Relaxed structures: R-3m KHoS2(0001) on Pm-3m BaSnO3(100)

6 cells of KHoS2(0001) on 5 of BaSnO3(100), with [11-20] along [010]; the film is strained by +3.1% and −0.8% in the plane and −0.7% along its normal. The learned potential PET-MAD placed the film on the substrate, for up to three pairs of terminations. DFT then relaxed up to 6 Å on each side of the interface, with the rest of the substrate held and the rest of the film rigid, and the same atoms of each slab alone.

The interface (25 Ba, 18 Ho, 18 K, 75 O, 36 S and 25 Sn atoms), relaxed in r2SCAN+rVV10:
197
Lattice="4.1233 0 0 0 20.6164 0 0 0 56" pbc="T T F"
O 2.059 2.06 7.11
O 2.059 6.183 7.11
O 2.059 10.307 7.11
O 2.059 14.43 7.11
O 2.059 18.553 7.11
Ba 0.001 -0.001 7.234
Ba 0.001 4.122 7.234
Ba 0.001 8.245 7.234
Ba 0.001 12.369 7.234
Ba 0.001 16.492 7.234
Sn 2.061 2.059 9.149
Sn 2.061 6.183 9.149
Sn 2.061 10.306 9.149
Sn 2.061 14.429 9.149
Sn 2.061 18.552 9.149
O 2.062 -0.002 9.17
O 0 2.06 9.17
O 2.062 4.122 9.17
O 0 6.183 9.17
O 2.062 8.245 9.17
O 0 10.307 9.17
O 2.062 12.368 9.17
O 0 14.43 9.17
O 2.062 16.491 9.17
O 0 18.553 9.17
O 2.061 2.062 11.219
Ba 4.121 4.12 11.248
O 2.061 6.185 11.219
Ba 4.121 8.244 11.248
O 2.061 10.309 11.219
Ba 4.121 12.367 11.248
O 2.061 14.432 11.219
Ba 4.121 16.49 11.248
O 2.061 18.555 11.219
Ba 4.121 20.614 11.248
O 2.062 0 13.283
O 0 2.062 13.283
Sn 2.062 2.062 13.283
O 2.062 4.123 13.283
O 0 6.185 13.283
Sn 2.062 6.185 13.283
O 2.062 8.246 13.283
O 0 10.308 13.283
Sn 2.062 10.308 13.283
O 2.062 12.37 13.283
O 0 14.431 13.283
Sn 2.062 14.431 13.283
O 2.062 16.493 13.283
O 0 18.555 13.283
Sn 2.062 18.555 13.283
Ba 0 0 15.344
O 2.062 2.062 15.344
Ba 0 4.123 15.344
O 2.062 6.185 15.344
Ba 0 8.246 15.344
O 2.062 10.308 15.344
Ba 0 12.37 15.344
O 2.062 14.431 15.344
Ba 0 16.493 15.344
O 2.062 18.555 15.344
O 2.062 0 17.406
O 0 2.062 17.406
Sn 2.062 2.062 17.406
O 2.062 4.123 17.406
O 0 6.185 17.406
Sn 2.062 6.185 17.406
O 2.062 8.246 17.406
O 0 10.308 17.406
Sn 2.062 10.308 17.406
O 2.062 12.37 17.406
O 0 14.431 17.406
Sn 2.062 14.431 17.406
O 2.062 16.493 17.406
O 0 18.555 17.406
Sn 2.062 18.555 17.406
Ba 0 0 19.467
O 2.062 2.062 19.467
Ba 0 4.123 19.467
O 2.062 6.185 19.467
Ba 0 8.246 19.467
O 2.062 10.308 19.467
Ba 0 12.37 19.467
O 2.062 14.431 19.467
Ba 0 16.493 19.467
O 2.062 18.555 19.467
O 2.062 0.004 21.539
O 0 2.064 21.546
Sn 2.062 2.063 21.523
O 2.062 4.123 21.546
O 0 6.183 21.544
Sn 2.062 6.19 21.531
O 0 10.303 21.541
Sn 2.062 10.314 21.529
O 2.062 12.37 21.515
O 0 14.438 21.526
Sn 2.062 14.429 21.518
O 2.062 16.495 21.544
O 0 18.563 21.537
Sn 2.062 18.555 21.527
O 2.062 8.251 21.555
O 2.062 2.057 23.597
Ba 0.001 4.146 23.619
O 2.062 6.15 23.6
Ba 0.001 8.267 23.633
O 2.062 10.369 23.602
Ba 0.001 12.373 23.617
O 2.062 14.385 23.575
Ba 0.001 16.494 23.607
O 2.062 18.599 23.595
Ba 0.001 20.59 23.613
O 2.063 8.275 25.547
O 2.063 16.483 25.525
Sn 2.063 2.05 25.611
Sn 2.063 6.242 25.639
Sn 2.063 10.307 25.643
O 0.001 14.398 25.622
Sn 2.063 14.469 25.598
Sn 2.063 18.499 25.642
O 0.001 18.576 25.64
O 0.001 2.049 25.745
O 0.001 6.147 25.674
O 0.001 10.394 25.681
O 2.063 4.128 25.76
O 2.063 12.399 25.791
O 2.063 20.596 25.763
K 0.002 4.175 27.607
K 0.002 12.538 27.649
K 0.002 20.419 27.617
S 2.064 18.976 29.474
S 0.003 15.388 29.575
S 0.004 1.852 29.731
S 2.065 5.186 29.702
S 0.004 8.67 29.679
S 2.065 11.974 29.765
Ho 0.003 17.756 30.893
Ho 2.065 7.552 31.015
Ho 2.065 14.368 31.041
Ho 2.065 0.642 31.075
Ho 0.004 4.12 31.202
Ho 0.003 10.891 31.185
S 2.065 16.723 32.44
S 0.003 20.065 32.475
S 2.065 2.929 32.611
S 0.004 6.427 32.575
S 2.065 9.786 32.637
S 0.003 13.269 32.579
K 0.004 1.834 34.694
K 2.065 5.27 34.694
K 0.004 8.706 34.694
K 2.065 12.142 34.694
K 0.004 15.578 34.694
K 2.065 19.014 34.694
S 2.064 0.676 36.848
S 0.002 4.112 36.848
S 2.064 7.548 36.848
S 0.002 10.985 36.848
S 2.064 14.421 36.848
S 0.002 17.857 36.848
Ho 2.065 2.98 38.306
Ho 0.004 6.416 38.306
Ho 2.065 9.852 38.306
Ho 0.004 13.288 38.306
Ho 2.065 16.724 38.306
Ho 0.004 20.16 38.306
S 0.004 1.845 39.764
S 2.065 5.281 39.764
S 0.004 8.717 39.764
S 2.065 12.153 39.764
S 0.004 15.589 39.764
S 2.065 19.026 39.764
K 2.065 0.689 41.916
K 0.004 4.125 41.916
K 2.065 7.561 41.916
K 0.004 10.997 41.916
K 2.065 14.433 41.916
K 0.004 17.869 41.916
S 2.063 2.986 44.044
S 0.002 6.455 44.046
S 2.063 9.858 44.044
S 0.002 13.327 44.046
S 2.063 16.73 44.044
S 0.002 20.199 44.046
Ho 0 1.89 45.544
Ho 2.061 5.287 45.511
Ho 0 8.762 45.544
Ho 2.061 12.159 45.511
Ho 0 15.634 45.544
Ho 2.061 19.031 45.511
S 2.064 0.741 47.021
S 0.004 4.185 46.984
S 2.064 7.613 47.021
S 0.004 11.057 46.984
S 2.064 14.485 47.021
S 0.004 17.929 46.984
K 0.004 6.481 48.854
K 0.004 13.353 48.854
K 0.004 20.225 48.854

The strained slab of R-3m KHoS2(0001) alone (18 Ho, 18 K and 36 S atoms), relaxed in r2SCAN+rVV10:
72
Lattice="4.1233 0 0 0 20.6164 0 0 0 34.56" pbc="T T F"
K 0.006 6.35 6.782
K 0.005 13.22 6.782
K 0.005 20.094 6.782
S 0.005 1.783 8.615
S 2.067 5.222 8.586
S 0.006 8.655 8.615
S 2.067 12.093 8.587
S 0.005 15.527 8.614
S 2.067 18.966 8.586
Ho 0.005 4.068 10.049
Ho 0.005 10.94 10.05
Ho 0.005 17.812 10.048
Ho 2.067 0.679 10.071
Ho 2.067 7.551 10.071
Ho 2.067 14.423 10.07
S 2.067 2.979 11.521
S 0.005 6.387 11.518
S 2.067 9.851 11.521
S 0.005 13.26 11.518
S 2.067 16.724 11.52
S 0.005 20.131 11.518
K 0.004 1.85 13.668
K 2.066 5.287 13.668
K 0.004 8.723 13.668
K 2.066 12.159 13.668
K 0.004 15.595 13.668
K 2.066 19.031 13.668
S 2.065 0.693 15.823
S 0.003 4.129 15.823
S 2.065 7.565 15.823
S 0.003 11.001 15.823
S 2.065 14.437 15.823
S 0.003 17.873 15.823
Ho 2.066 2.996 17.28
Ho 0.005 6.432 17.28
Ho 2.066 9.868 17.28
Ho 0.005 13.304 17.28
Ho 2.066 16.74 17.28
Ho 0.005 20.176 17.28
S 0.004 1.862 18.738
S 2.066 5.298 18.738
S 0.004 8.734 18.738
S 2.066 12.17 18.738
S 0.004 15.606 18.738
S 2.066 19.042 18.738
K 2.066 0.705 20.891
K 0.004 4.141 20.891
K 2.066 7.577 20.891
K 0.004 11.013 20.891
K 2.066 14.449 20.891
K 0.004 17.885 20.891
S 2.064 3.002 23.019
S 0.002 6.471 23.021
S 2.064 9.875 23.019
S 0.002 13.343 23.021
S 2.064 16.747 23.019
S 0.002 20.215 23.021
Ho 0.001 1.906 24.518
Ho 2.062 5.303 24.486
Ho 0.001 8.778 24.518
Ho 2.062 12.176 24.486
Ho 0.001 15.65 24.518
Ho 2.062 19.048 24.486
S 2.065 0.757 25.995
S 0.005 4.201 25.958
S 2.065 7.629 25.995
S 0.005 11.073 25.958
S 2.065 14.502 25.995
S 0.005 17.945 25.958
K 0.004 6.497 27.829
K 0.004 13.369 27.829
K 0.004 20.241 27.829

The interface (25 Ba, 18 Ho, 18 K, 75 O, 36 S and 25 Sn atoms), relaxed in r2SCAN+rVV10:
197
Lattice="4.1233 0 0 0 20.6164 0 0 0 56" pbc="T T F"
O 2.064 -0.002 7.01
Sn 2.06 2.06 7.029
O 4.122 2.059 7.01
O 2.064 4.122 7.01
Sn 2.06 6.184 7.029
O 4.122 6.182 7.01
O 2.064 8.245 7.01
Sn 2.06 10.307 7.029
O 4.122 10.306 7.01
O 2.064 12.368 7.01
Sn 2.06 14.43 7.029
O 4.122 14.429 7.01
O 2.064 16.491 7.01
Sn 2.06 18.553 7.029
O 4.122 18.552 7.01
Ba 4.122 4.12 9.002
Ba 4.122 8.243 9.002
Ba 4.122 12.366 9.002
Ba 4.122 16.49 9.002
Ba 4.122 20.613 9.002
O 2.062 2.061 9.055
O 2.062 6.184 9.055
O 2.062 10.307 9.055
O 2.062 14.43 9.055
O 2.062 18.554 9.055
O 2.064 -0.002 11.112
O 0.001 2.061 11.111
Sn 2.062 2.06 11.117
O 2.064 4.122 11.112
O 0.001 6.184 11.111
Sn 2.062 6.183 11.117
O 2.064 8.245 11.112
O 0.001 10.308 11.111
Sn 2.062 10.306 11.117
O 2.064 12.368 11.112
O 0.001 14.431 11.111
Sn 2.062 14.43 11.117
O 2.064 16.491 11.112
O 0.001 18.554 11.111
Sn 2.062 18.553 11.117
Ba 0 0 13.172
O 2.062 2.062 13.172
Ba 0 4.123 13.172
O 2.062 6.185 13.172
Ba 0 8.246 13.172
O 2.062 10.308 13.172
Ba 0 12.37 13.172
O 2.062 14.431 13.172
Ba 0 16.493 13.172
O 2.062 18.555 13.172
O 2.062 0 15.233
O 0 2.062 15.233
Sn 2.062 2.062 15.233
O 2.062 4.123 15.233
O 0 6.185 15.233
Sn 2.062 6.185 15.233
O 2.062 8.246 15.233
O 0 10.308 15.233
Sn 2.062 10.308 15.233
O 2.062 12.37 15.233
O 0 14.431 15.233
Sn 2.062 14.431 15.233
O 2.062 16.493 15.233
O 0 18.555 15.233
Sn 2.062 18.555 15.233
Ba 0 0 17.295
O 2.062 2.062 17.295
Ba 0 4.123 17.295
O 2.062 6.185 17.295
Ba 0 8.246 17.295
O 2.062 10.308 17.295
Ba 0 12.37 17.295
O 2.062 14.431 17.295
Ba 0 16.493 17.295
O 2.062 18.555 17.295
O 2.062 0 19.357
O 0 2.062 19.357
Sn 2.062 2.062 19.357
O 2.062 4.123 19.357
O 0 6.185 19.357
Sn 2.062 6.185 19.357
O 2.062 8.246 19.357
O 0 10.308 19.357
Sn 2.062 10.308 19.357
O 2.062 12.37 19.357
O 0 14.431 19.357
Sn 2.062 14.431 19.357
O 2.062 16.493 19.357
O 0 18.555 19.357
Sn 2.062 18.555 19.357
Ba 0 0.018 21.385
O 2.062 2.096 21.429
Ba 0 4.122 21.418
O 2.062 6.152 21.428
Ba 0 8.232 21.379
O 2.062 10.324 21.401
Ba 0 12.39 21.398
O 2.062 14.432 21.425
Ba 0 16.474 21.399
O 2.062 18.542 21.402
O 2.062 0.003 23.414
O 2.062 8.246 23.405
O 0 10.315 23.431
Sn 2.062 10.319 23.45
O 0 18.549 23.436
Sn 2.062 18.549 23.45
O 0 2.066 23.495
Sn 2.062 2.067 23.519
O 0 6.185 23.495
Sn 2.062 6.181 23.516
O 2.062 12.373 23.49
O 0 14.433 23.494
Sn 2.062 14.434 23.519
O 2.062 16.494 23.49
O 2.062 4.127 23.576
Ba 0 8.322 25.307
Ba 0 20.527 25.333
Ba 0 4.133 25.547
O 2.062 10.262 25.474
Ba 0 12.287 25.456
Ba 0 16.589 25.461
O 2.062 18.599 25.474
O 2.062 1.99 25.557
O 2.062 6.279 25.56
O 2.062 14.431 25.55
K 2.063 0.93 27.948
K 2.062 7.453 27.981
K 2.063 14.429 28.041
S 2.063 16.817 29.732
S 0.001 20.283 29.69
S 2.063 3.149 29.779
S 0.001 6.473 29.814
S 2.063 9.912 29.781
S 0.001 13.314 29.786
Ho 2.063 19.115 31.147
Ho 0.001 1.983 31.212
Ho 0.001 8.831 31.231
Ho 2.063 12.189 31.235
Ho 0.001 15.706 31.211
Ho 2.063 5.371 31.28
S 2.063 0.808 32.64
S 0.001 18.022 32.632
S 0.001 4.246 32.718
S 2.063 7.686 32.709
S 0.002 11.118 32.708
S 2.063 14.552 32.662
K 2.063 3.137 34.821
K 0.001 6.573 34.821
K 2.063 10.009 34.821
K 0.001 13.445 34.821
K 2.063 16.881 34.821
K 0.001 20.317 34.821
S 0 1.979 36.976
S 2.062 5.415 36.976
S 0 8.851 36.976
S 2.062 12.287 36.976
S 0 15.723 36.976
S 2.062 19.159 36.976
Ho 2.063 0.846 38.433
Ho 0.002 4.282 38.433
Ho 2.063 7.718 38.433
Ho 0.002 11.154 38.433
Ho 2.063 14.591 38.433
Ho 0.002 18.026 38.433
S 2.063 3.148 39.891
S 0.001 6.584 39.891
S 2.063 10.02 39.891
S 0.001 13.456 39.891
S 2.063 16.892 39.891
S 0.001 20.328 39.891
K 0.001 1.991 42.044
K 2.063 5.428 42.044
K 0.001 8.864 42.044
K 2.063 12.3 42.044
K 0.001 15.736 42.044
K 2.063 19.172 42.044
S 2.061 0.885 44.174
S 4.123 4.289 44.172
S 2.061 7.757 44.174
S 4.123 11.161 44.172
S 2.061 14.629 44.174
S 4.123 18.033 44.172
Ho 4.121 6.59 45.638
Ho 4.121 13.462 45.638
Ho 4.121 20.334 45.638
Ho 2.06 3.192 45.671
Ho 2.06 10.064 45.671
Ho 2.06 16.936 45.671
S 0 2.044 47.148
S 2.064 5.487 47.111
S 0 8.916 47.148
S 2.064 12.359 47.111
S 0 15.788 47.148
S 2.064 19.232 47.111
K 2.063 0.911 48.982
K 2.063 7.783 48.982
K 2.063 14.655 48.982
